Relaxed structures from a DFT study of these cases:
- a Ga dangling bond (backed by three As) with added F near the interface of Al2O3 on In0.5Ga0.5As(110)
- a Ga dangling bond (backed by three As) near the interface of Al2O3 on In0.5Ga0.5As(110)

They can include metastable forms and reference structures, such as a clean host or a free molecule. Learned potentials proposed many of the starting structures, and made any amorphous part.

A periodic cell (Al60As54FGa30H4In24O90, charge +1), relaxed in HSE06:
263
Lattice="11.849 0 0 0 12.4576 0 0.4713 -0.3127 30.4117" pbc="T T T"
As 1.695 4.135 0.032
As 1.601 8.229 0.166
As 7.328 8.27 0.151
As 1.619 -0.002 0.288
As 7.794 4.139 0.412
Ga 3.098 6.216 0.46
Ga 9.048 1.897 0.603
Ga 8.867 6.463 0.621
Ga 8.922 10.025 0.7
Ga 2.775 2.106 0.824
Ga 2.701 10.304 0.78
As 7.725 12.276 0.804
H 8.543 12.296 2.082
In 0.2 4.14 2.179
In 0.257 8.226 2.411
In 6.031 8.227 2.426
In 6.106 4.171 2.47
As 10.422 6.205 2.514
In 0.155 12.372 2.462
As 10.473 2.042 2.583
As 4.45 2.127 2.616
As 4.429 6.169 2.568
As 4.38 10.261 2.567
As 10.443 10.251 2.614
In 5.811 12.394 2.642
As 1.687 4.127 4.393
As 7.596 8.278 4.545
Ga 8.935 1.977 4.569
As 7.65 4.111 4.59
Ga 3.104 6.18 4.636
Ga 8.978 6.234 4.569
As 1.734 8.237 4.588
Ga 9.009 10.321 4.636
As 1.721 12.396 4.591
As 7.558 12.373 4.621
Ga 3.04 2.045 4.677
Ga 3.082 10.316 4.668
In 11.546 4.106 6.04
As 10.291 1.944 6.649
In 0.165 -0.037 6.679
In 6.075 4.096 6.694
As 4.463 6.156 6.71
As 10.305 6.26 6.669
In 6.063 8.239 6.675
In 0.152 8.261 6.655
As 4.478 10.326 6.703
As 10.403 10.343 6.692
In 6.052 -0.036 6.761
As 4.443 2.044 6.75
F 1.225 3.943 7.589
As 1.737 -0.043 8.789
As 7.668 -0.05 8.82
Ga 9.016 2.036 8.8
As 7.65 4.095 8.792
Ga 9.01 6.166 8.806
Ga 3.22 6.289 8.835
As 1.723 8.26 8.763
As 7.673 8.256 8.755
Ga 3.108 10.331 8.756
Ga 9.048 10.336 8.762
Ga 3.251 1.917 8.928
As 2.057 4.098 9.218
As 4.51 10.324 10.787
As 10.394 10.334 10.833
In 6.128 -0.085 10.944
In 12.012 -0.056 10.886
As 10.385 2.004 10.878
In 6.113 4.09 10.917
As 4.558 6.194 10.882
As 10.399 6.191 10.877
In 6.129 8.275 10.873
In 12.009 8.268 10.871
As 4.559 1.985 11
In 11.932 4.088 11.014
As 1.78 -0.088 12.945
Ga 3.152 6.192 12.907
As 1.786 8.263 12.913
Ga 3.194 10.327 12.864
Ga 8.981 10.351 12.873
As 7.65 -0.028 13.044
Ga 9.019 2.027 12.984
As 1.815 4.093 12.986
As 7.657 4.113 13.02
Ga 9.037 6.181 12.977
As 7.665 8.243 12.974
Ga 3.152 1.985 13.065
In 11.885 -0.11 14.901
As 10.317 10.29 14.881
As 4.622 10.395 14.863
As 10.491 2.05 14.984
As 4.425 6.166 15.002
As 10.472 6.18 15.009
In 11.988 8.327 14.959
In 6.043 4.087 15.124
In 12.069 4.105 15.07
In 6.039 8.221 15.053
As 4.492 2.005 15.183
In 6.262 -0.004 15.32
Ga 2.643 6.456 16.706
Ga 3.079 10.328 16.738
As 1.663 -0.083 16.92
Ga 8.94 10.27 16.935
Ga 2.826 2.048 17.046
As 7.935 3.848 16.98
Ga 9.035 6.037 17.022
As 1.434 8.507 17.149
As 7.594 8.08 17.177
Ga 9.606 1.779 17.312
As 1.514 4.266 17.34
As 7.832 -0.012 17.443
H 4.058 10.467 17.979
H 7.128 4.007 18.251
O 3.6 6.628 18.346
O 10.331 9.982 18.3
O 10.815 2.82 18.461
O 3.397 1.452 18.914
O 9.969 5.543 18.863
O 10.479 0.483 19.027
Al 11.332 4.435 19.111
O 4.981 4.056 19.157
Al 10.972 11.339 19.222
Al 2.098 0.134 19.297
Al 3.797 5.277 19.425
Al 3.855 7.839 19.595
Al 7.031 8.436 19.628
O 5.155 9.016 19.584
Al 9.728 9.098 19.732
O 8.038 9.865 19.692
O 0.783 11.177 19.731
O 8.752 7.654 19.88
Al 11.167 1.817 19.967
Al 4.016 2.679 20.012
O 6.255 11.56 20.073
O 2.772 4.081 20.244
O 3.186 11.261 20.241
O 1.101 1.355 20.279
Al 8.99 6.021 20.261
Al 4.845 10.605 20.329
O 5.927 2.291 20.435
Al 6.234 4.006 20.419
O 0.699 5.692 20.416
O 2.283 8.354 20.351
O 7.339 5.375 20.545
O 4.513 6.495 20.543
Al 1.869 10.096 20.533
O 10.93 3.597 20.745
O 11.273 8.531 20.671
Al 6.3 0.665 20.775
O 10.059 10.734 20.768
Al 8.076 11.188 20.773
Al 0.774 7.385 20.904
O 8.031 0.513 21.115
O 6.686 7.939 21.399
Al 1.649 4.609 21.502
Al 5.929 6.314 21.62
O 10.657 1.183 21.688
O 3.533 2.14 21.689
Al 1.844 1.782 21.808
O 5.436 4.497 21.931
O 9.818 5.92 21.876
Al 11.167 9.94 21.979
O 5.217 0.401 22.083
O 4.959 10.177 22.103
Al 9.001 1.397 22.233
O 1.174 9.954 22.151
Al 10.2 4.188 22.251
O 7.738 10.476 22.402
O 1.125 3.197 22.53
O 8.731 3.129 22.611
Al 6.435 9.249 22.552
O 2.609 5.434 22.724
O 0.556 7.068 22.71
O 1.4 0.497 22.968
Al 4.803 1.962 23.005
Al 10.619 7.143 23.004
Al 11.453 0.414 23.061
O 5.182 6.583 23.185
O 10.412 8.871 23.185
Al 4.738 11.593 23.239
Al 4.306 5.021 23.345
O 11.024 11.234 23.297
O 8.924 0.427 23.712
O 11.118 4.372 23.73
Al 1.944 9.658 23.717
O 2.87 8.176 23.831
O 6.429 1.954 23.892
Al 1.948 6.613 23.918
Al 7.934 11.381 23.956
Al 7.576 3.285 24.112
O 4.258 3.409 24.053
O 3.185 10.889 24.133
O 4.075 0.723 24.168
O 6.111 8.727 24.182
O 6.234 11.674 24.192
Al 0.453 2.985 24.31
O 11.163 1.552 24.369
Al 4.505 7.644 24.404
Al 2.331 0.558 24.491
O 10.111 6.7 24.62
Al 10.699 10.034 24.598
O 6.911 4.738 24.656
O 3.575 6.023 24.912
O 0.677 9.681 24.912
O 2.047 2.229 24.966
O 8.849 10.269 24.954
Al 9.488 1.273 25.221
Al 5.975 0.656 25.269
O 8.8 2.906 25.349
Al 11.22 5.326 25.265
O 0.888 6.392 25.39
Al 3.674 2.785 25.584
O 12.08 3.835 25.868
Al 6.533 8.495 25.895
O 2.037 -0.208 26.041
O 7.694 0.454 25.95
Al 3.304 11.02 25.97
O 7.503 6.999 26.065
Al 9.251 7.018 26.143
O 4.801 8.165 26.123
O 4.995 1.794 26.342
Al 6.828 5.298 26.283
O 4.909 11.46 26.309
O 10.754 10.311 26.375
Al 3.762 5.608 26.641
O 2.975 3.985 26.741
O 10.167 5.632 26.75
O 2.502 9.704 26.82
Al 0.637 9.942 26.763
Al 8.961 10.088 26.775
O 10.06 1.401 26.873
O 7.115 9.804 26.917
Al 8.956 3.036 27.149
O 5.352 5.427 27.075
Al 1.164 6.815 27.134
Al 1.309 3.667 27.271
O 9.429 8.358 27.268
O 2.88 6.959 27.434
O 7.701 4.289 27.479
Al 3.719 8.56 27.508
O 12.132 8.271 27.576
Al 7.897 0.328 27.71
Al 5.737 10.719 27.684
Al 1.741 0.313 27.814
O 0.923 1.964 27.814
O 0.714 5.276 27.946
O 0.482 11.452 27.954
O 9.049 11.455 27.967
Al 4.942 1.19 28.078
Al 11.065 1.845 28.223
O 6.265 -0.14 28.294
O 3.373 0.541 28.252
O 8.016 1.974 28.267
O 10.38 3.494 28.308
Al 10.829 5.199 28.33
O 4.716 9.572 28.479
Al 10.643 8.245 28.598
Al 6.921 3.3 28.841
Al 10.7 11.47 28.755
O 5.407 2.542 29.036
O 10.479 6.595 29.332
O 10.67 0.699 29.484
O 10.558 9.803 29.471
H 4.673 5.938 29.751

A periodic cell (Al60As54FGa30H4In24O90, net moment 1 μB), relaxed in HSE06:
263
Lattice="11.849 0 0 0 12.4576 0 0.4713 -0.3127 30.4117" pbc="T T T"
As 1.666 4.145 0.091
As 1.638 8.237 0.179
As 7.347 8.267 0.168
As 1.644 12.445 0.29
As 7.814 4.142 0.423
Ga 3.115 6.203 0.469
Ga 9.066 1.904 0.634
Ga 8.89 6.465 0.646
Ga 8.944 10.017 0.714
Ga 2.777 2.112 0.816
Ga 2.746 10.305 0.805
As 7.75 12.272 0.809
H 8.578 12.287 2.082
In 0.223 4.151 2.293
In 0.297 8.223 2.433
In 6.125 4.175 2.492
As 10.446 6.218 2.531
In 6.073 8.212 2.465
In 0.167 12.363 2.459
As 10.506 2.042 2.595
As 4.481 2.115 2.568
As 4.449 6.171 2.571
As 10.466 10.242 2.62
As 4.423 10.259 2.597
In 5.857 12.397 2.675
As 1.669 4.114 4.497
As 7.627 -0.036 4.641
Ga 3.04 2.018 4.598
Ga 9.044 2.034 4.629
As 7.703 4.117 4.589
Ga 9.068 6.203 4.624
As 1.756 8.206 4.616
As 7.653 8.259 4.576
Ga 9.024 10.32 4.644
As 1.711 12.371 4.592
Ga 3.145 6.13 4.66
Ga 3.072 10.3 4.671
In 0.138 -0.04 6.689
As 10.395 2.032 6.71
As 4.371 2.131 6.739
F 3.282 3.825 6.684
In 0.169 4.099 6.659
In 6.155 4.128 6.705
As 4.521 6.206 6.721
As 10.398 6.168 6.712
In 0.13 8.249 6.669
In 6.088 8.288 6.686
As 10.391 10.339 6.702
As 4.461 10.37 6.717
In 6.124 -0.062 6.776
As 1.698 -0.078 8.796
Ga 9.057 2.038 8.81
As 1.667 4.094 8.826
As 7.685 4.101 8.823
Ga 3.085 6.149 8.754
Ga 9.043 6.187 8.801
As 1.718 8.241 8.755
As 7.671 8.265 8.776
Ga 3.079 10.317 8.776
Ga 9.037 10.336 8.779
As 7.674 -0.028 8.863
Ga 3.043 2.001 8.888
As 4.465 6.167 10.81
In 6.063 8.232 10.849
As 4.491 10.321 10.797
In 11.974 -0.05 10.891
In 6.042 -0.036 10.928
As 4.446 2.022 10.935
As 10.38 2.028 10.908
In 6.051 4.093 10.882
In 11.97 4.103 10.925
As 10.385 6.187 10.898
In 11.99 8.262 10.853
As 10.372 10.333 10.851
As 1.758 -0.085 12.945
Ga 3.119 6.175 12.871
As 1.762 8.261 12.905
Ga 3.166 10.326 12.868
Ga 8.917 10.351 12.859
As 7.588 -0.015 13.028
Ga 3.114 2.006 13.041
Ga 8.978 2.031 12.966
As 1.766 4.097 12.974
As 7.604 4.112 12.998
Ga 8.993 6.178 12.961
As 7.607 8.233 12.961
In 11.853 -0.109 14.886
In 11.95 8.326 14.935
As 10.275 10.292 14.866
As 4.585 10.395 14.883
As 10.461 2.056 14.962
As 4.382 6.167 14.986
As 10.434 6.178 14.997
In 5.999 4.09 15.1
In 12.042 4.111 15.052
In 6.003 8.218 15.051
As 4.458 2.002 15.172
In 6.235 -0.003 15.322
Ga 2.611 6.455 16.699
Ga 3.023 10.307 16.742
As 1.622 -0.089 16.927
Ga 8.931 10.278 16.936
Ga 2.802 2.036 17.035
As 7.898 3.869 16.962
Ga 9.014 6.05 17.009
As 1.376 8.487 17.143
As 7.573 8.087 17.177
Ga 9.544 1.825 17.257
As 1.486 4.257 17.338
As 7.819 -0.001 17.447
H 3.977 10.414 18.007
H 7.121 3.992 18.255
O 3.584 6.633 18.337
O 10.328 9.976 18.301
O 10.769 2.795 18.448
O 3.392 1.449 18.91
O 9.957 5.533 18.855
O 10.462 0.456 19.067
O 4.975 4.056 19.149
Al 11.305 4.404 19.073
Al 10.98 11.326 19.222
Al 2.094 0.134 19.295
Al 3.787 5.278 19.412
Al 3.858 7.842 19.582
Al 7.034 8.436 19.625
O 5.159 9.02 19.588
Al 9.732 9.094 19.736
O 8.042 9.864 19.697
O 0.79 11.167 19.738
O 8.755 7.651 19.882
Al 11.153 1.8 19.958
Al 4.014 2.677 20.004
O 6.261 11.559 20.076
O 2.774 4.078 20.242
O 1.097 1.353 20.276
Al 8.993 6.017 20.258
Al 4.85 10.607 20.337
O 3.194 11.271 20.256
O 5.929 2.292 20.428
Al 6.23 4.01 20.408
O 0.719 5.706 20.431
O 2.294 8.361 20.352
O 7.34 5.375 20.543
O 4.517 6.495 20.527
Al 1.883 10.099 20.542
O 10.934 3.595 20.727
O 11.279 8.527 20.679
Al 6.308 0.667 20.77
O 10.063 10.721 20.776
Al 8.09 11.189 20.774
Al 0.787 7.391 20.91
O 8.036 0.513 21.122
O 6.688 7.939 21.398
Al 1.655 4.613 21.5
Al 5.928 6.314 21.612
O 10.663 1.193 21.699
O 3.536 2.137 21.685
Al 1.844 1.782 21.802
O 5.436 4.498 21.924
O 9.826 5.918 21.874
Al 11.176 9.935 21.981
O 5.229 0.405 22.083
O 4.968 10.179 22.11
Al 9.006 1.399 22.237
Al 10.215 4.185 22.241
O 1.184 9.951 22.157
O 7.746 10.475 22.403
O 1.129 3.198 22.527
O 8.742 3.132 22.611
Al 6.444 9.248 22.552
O 2.614 5.432 22.728
O 0.567 7.077 22.721
O 1.406 0.498 22.968
Al 4.81 1.964 23.001
Al 10.628 7.142 23.004
Al 11.459 0.415 23.064
O 5.185 6.585 23.179
O 10.419 8.869 23.191
Al 4.749 11.599 23.243
Al 4.311 5.022 23.342
O 11.034 11.232 23.298
O 8.935 0.427 23.716
O 11.127 4.372 23.727
Al 1.956 9.658 23.722
O 2.882 8.177 23.836
O 6.441 1.959 23.889
Al 1.957 6.614 23.921
Al 7.946 11.38 23.956
Al 7.59 3.289 24.111
O 4.268 3.409 24.05
O 3.194 10.893 24.137
O 4.083 0.726 24.165
O 6.124 8.724 24.183
O 6.247 11.68 24.192
Al 0.463 2.985 24.308
O 11.175 1.55 24.375
Al 4.516 7.642 24.407
Al 2.339 0.557 24.491
O 10.12 6.698 24.621
Al 10.711 10.033 24.6
O 6.927 4.742 24.654
O 3.586 6.022 24.913
O 0.688 9.682 24.915
O 2.057 2.23 24.962
O 8.86 10.271 24.956
Al 9.498 1.273 25.227
Al 5.994 0.663 25.269
O 8.812 2.908 25.35
Al 11.231 5.326 25.265
O 0.898 6.392 25.392
Al 3.685 2.784 25.582
O 12.092 3.835 25.865
Al 6.544 8.495 25.898
O 2.047 -0.204 26.045
O 7.71 0.46 25.953
Al 3.315 11.026 25.976
O 7.517 7 26.067
Al 9.265 7.019 26.148
O 4.813 8.165 26.125
O 5.011 1.798 26.336
Al 6.843 5.299 26.283
O 4.923 11.46 26.306
O 10.765 10.31 26.373
Al 3.772 5.607 26.642
O 2.985 3.983 26.74
O 10.184 5.634 26.754
O 2.515 9.707 26.822
Al 0.648 9.944 26.768
Al 8.975 10.089 26.778
O 10.074 1.404 26.877
O 7.129 9.807 26.915
O 5.364 5.428 27.067
Al 1.175 6.815 27.137
Al 8.973 3.04 27.152
Al 1.318 3.666 27.27
O 9.443 8.36 27.27
O 2.891 6.96 27.431
O 7.719 4.294 27.48
Al 3.73 8.562 27.513
O 12.144 8.273 27.577
Al 7.916 0.332 27.715
Al 5.752 10.725 27.682
Al 1.754 0.312 27.829
O 0.936 1.965 27.818
O 0.729 5.273 27.945
O 0.492 11.451 27.954
O 9.065 11.457 27.968
Al 4.96 1.199 28.076
O 3.392 0.549 28.24
Al 11.078 1.845 28.232
O 6.28 -0.134 28.29
O 8.033 1.979 28.268
O 10.396 3.496 28.305
Al 10.845 5.2 28.339
O 4.735 9.575 28.474
Al 10.656 8.246 28.605
Al 10.714 11.472 28.769
Al 6.944 3.307 28.852
O 5.427 2.554 29.025
O 10.5 6.599 29.335
O 10.689 0.698 29.488
O 10.574 9.803 29.472
H 4.666 5.911 29.735

A periodic cell (Al60As54FGa30H4In24O90, charge -1), relaxed in HSE06:
263
Lattice="11.849 0 0 0 12.4576 0 0.4713 -0.3127 30.4117" pbc="T T T"
As 1.678 4.145 0.099
As 1.618 8.267 0.172
As 7.355 8.276 0.153
As 1.659 0.039 0.275
As 7.808 4.152 0.436
Ga 3.095 6.23 0.467
Ga 9.064 1.919 0.671
Ga 8.885 6.471 0.662
Ga 8.932 10.036 0.719
Ga 2.73 10.335 0.803
As 7.731 12.297 0.817
Ga 2.813 2.142 0.9
H 8.534 12.294 2.104
In 0.224 4.17 2.296
In 0.276 8.245 2.43
In 6.075 8.239 2.447
In 0.159 12.375 2.438
In 6.072 4.15 2.485
As 4.454 6.202 2.549
As 10.436 6.228 2.543
As 10.5 2.06 2.631
As 4.426 10.281 2.573
As 10.445 10.261 2.623
In 5.803 0.007 2.678
As 4.392 2.154 2.736
As 1.673 4.22 4.5
As 1.71 12.327 4.548
As 7.589 -0.045 4.632
Ga 8.973 2.041 4.647
As 7.653 4.14 4.583
Ga 3.131 6.196 4.621
Ga 9.043 6.208 4.64
As 1.733 8.237 4.612
As 7.635 8.264 4.572
Ga 3.081 10.299 4.654
Ga 9.001 10.338 4.661
Ga 2.85 2.068 4.944
F 1.552 2.059 6.551
In 0.163 4.05 6.644
In 0.175 0.039 6.668
As 10.313 2.036 6.709
In 6.088 4.128 6.696
As 4.459 6.177 6.711
As 10.39 6.161 6.713
In 6.052 8.254 6.676
In 11.934 8.27 6.659
As 4.467 10.341 6.707
As 10.389 10.385 6.701
In 6.072 -0.041 6.764
As 4.521 2.049 6.778
As 1.696 8.272 8.74
As 1.715 -0.065 8.797
As 7.644 -0.043 8.848
Ga 8.991 2.042 8.787
Ga 3.044 2.055 8.774
As 7.644 4.125 8.807
As 1.694 4.153 8.794
Ga 3.066 6.202 8.768
Ga 9.022 6.197 8.781
As 7.651 8.266 8.764
Ga 3.077 10.335 8.764
Ga 9.019 10.346 8.756
As 4.465 6.193 10.811
In 6.064 8.254 10.845
In 11.977 8.276 10.84
As 4.485 10.333 10.796
As 10.361 10.344 10.838
In 6.021 -0.01 10.907
In 11.976 -0.043 10.864
As 4.418 2.043 10.896
As 10.376 2.042 10.866
In 6.032 4.101 10.872
In 11.981 4.116 10.884
As 10.381 6.191 10.88
Ga 8.916 10.37 12.845
As 1.75 -0.069 12.938
Ga 8.986 2.046 12.928
Ga 3.109 6.193 12.859
Ga 8.997 6.188 12.942
As 1.753 8.277 12.897
Ga 3.159 10.341 12.859
As 7.584 0.004 13.009
Ga 3.12 2.017 13.009
As 1.764 4.108 12.954
As 7.603 4.125 12.982
As 7.613 8.245 12.958
In 11.854 -0.094 14.879
As 10.461 2.072 14.938
In 11.951 8.34 14.928
As 10.274 10.307 14.861
As 4.584 10.408 14.882
In 12.047 4.122 15.033
As 4.377 6.178 14.978
As 10.437 6.189 14.988
In 6.003 8.23 15.041
In 5.991 4.098 15.074
As 4.455 2.007 15.159
In 6.246 0.01 15.309
Ga 2.614 6.461 16.698
Ga 3.023 10.312 16.74
As 1.617 -0.085 16.933
As 7.889 3.893 16.947
Ga 8.944 10.292 16.936
Ga 2.808 2.035 17.027
Ga 9.017 6.066 16.995
As 1.376 8.49 17.143
Ga 9.521 1.863 17.215
As 7.577 8.1 17.175
As 1.485 4.258 17.333
As 7.828 0.016 17.445
H 3.968 10.411 18.015
H 7.127 3.999 18.249
O 3.591 6.635 18.337
O 10.341 9.974 18.304
O 10.755 2.779 18.439
O 3.405 1.45 18.911
O 9.963 5.528 18.851
Al 11.299 4.385 19.048
O 10.466 0.441 19.096
O 4.988 4.058 19.151
Al 11 11.32 19.227
Al 2.108 0.137 19.297
Al 3.798 5.28 19.411
Al 3.873 7.845 19.579
Al 7.05 8.437 19.625
O 5.174 9.023 19.59
Al 9.748 9.093 19.74
O 8.057 9.864 19.699
O 0.809 11.164 19.745
O 8.772 7.651 19.886
Al 11.158 1.793 19.956
Al 4.026 2.678 20.006
O 6.278 11.561 20.079
O 2.79 4.078 20.244
O 1.108 1.355 20.278
Al 9.01 6.016 20.259
Al 4.866 10.609 20.342
O 3.212 11.277 20.264
O 5.943 2.294 20.431
Al 6.243 4.011 20.411
O 0.749 5.718 20.445
O 2.315 8.367 20.357
O 7.356 5.375 20.546
O 4.534 6.497 20.524
Al 1.905 10.103 20.55
O 10.947 3.596 20.716
O 11.299 8.527 20.682
Al 6.323 0.668 20.774
O 10.078 10.712 20.782
Al 8.11 11.19 20.776
Al 0.811 7.397 20.92
O 8.05 0.514 21.13
O 6.703 7.941 21.399
Al 1.673 4.616 21.502
Al 5.941 6.317 21.613
O 10.679 1.203 21.709
O 3.549 2.139 21.687
Al 1.855 1.785 21.804
O 5.449 4.501 21.926
O 9.846 5.916 21.875
Al 11.195 9.932 21.985
O 5.239 0.405 22.083
O 4.984 10.18 22.115
Al 9.021 1.402 22.243
Al 10.239 4.183 22.24
O 1.204 9.949 22.165
O 7.764 10.475 22.404
O 1.141 3.202 22.527
O 8.76 3.135 22.612
Al 6.461 9.25 22.555
O 2.632 5.432 22.734
O 0.586 7.083 22.731
O 1.419 0.5 22.971
Al 4.824 1.962 23.006
Al 10.647 7.139 23.009
Al 11.472 0.416 23.071
O 5.201 6.587 23.18
O 10.434 8.867 23.191
Al 4.761 11.6 23.248
Al 4.328 5.023 23.348
O 11.052 11.231 23.299
O 8.956 0.427 23.719
O 11.143 4.372 23.732
Al 1.975 9.659 23.732
O 2.902 8.177 23.84
O 6.459 1.958 23.886
Al 1.975 6.615 23.928
Al 7.965 11.38 23.956
Al 7.607 3.289 24.114
O 4.286 3.41 24.053
O 3.21 10.897 24.146
O 4.095 0.726 24.167
O 6.143 8.724 24.185
O 6.267 11.684 24.185
Al 0.48 2.985 24.316
O 11.192 1.55 24.383
Al 4.534 7.642 24.412
Al 2.35 0.556 24.498
O 10.138 6.697 24.626
Al 10.727 10.031 24.6
O 6.944 4.744 24.653
O 3.604 6.022 24.916
O 0.703 9.676 24.917
O 2.075 2.232 24.959
O 8.875 10.268 24.954
Al 9.513 1.272 25.235
Al 6.01 0.655 25.276
Al 11.251 5.325 25.273
O 8.828 2.908 25.352
O 0.916 6.393 25.397
Al 3.701 2.784 25.586
O 12.113 3.835 25.873
Al 6.563 8.496 25.902
O 7.731 0.459 25.953
Al 3.332 11.044 25.994
O 2.048 -0.203 26.05
O 7.536 7.002 26.067
O 4.832 8.164 26.128
Al 9.286 7.02 26.155
O 5.032 1.803 26.332
Al 6.862 5.301 26.283
O 4.952 11.465 26.292
O 10.781 10.315 26.367
Al 3.786 5.607 26.649
O 3 3.983 26.744
O 10.202 5.633 26.758
O 2.533 9.712 26.822
Al 0.662 9.949 26.771
Al 8.996 10.092 26.78
O 10.091 1.41 26.882
O 7.149 9.81 26.914
O 5.381 5.429 27.062
Al 1.188 6.821 27.145
Al 8.994 3.045 27.156
Al 1.334 3.666 27.289
O 9.462 8.364 27.272
O 2.906 6.965 27.428
O 7.74 4.301 27.479
Al 3.746 8.566 27.515
O 12.155 8.278 27.575
Al 7.94 0.338 27.719
Al 5.773 10.733 27.678
O 0.953 1.962 27.827
Al 1.77 0.303 27.868
O 0.744 5.279 27.949
O 0.504 11.441 27.96
O 9.084 11.46 27.967
Al 4.982 1.206 28.076
O 3.427 0.521 28.203
Al 11.095 1.845 28.245
O 6.302 -0.127 28.284
O 8.049 1.986 28.265
O 10.416 3.499 28.309
Al 10.861 5.204 28.35
O 4.754 9.585 28.463
Al 10.672 8.25 28.617
Al 10.729 11.475 28.784
Al 6.964 3.315 28.857
O 5.443 2.568 29.01
O 10.514 6.604 29.337
O 10.704 0.695 29.493
O 10.582 9.809 29.477
H 4.633 5.942 29.718
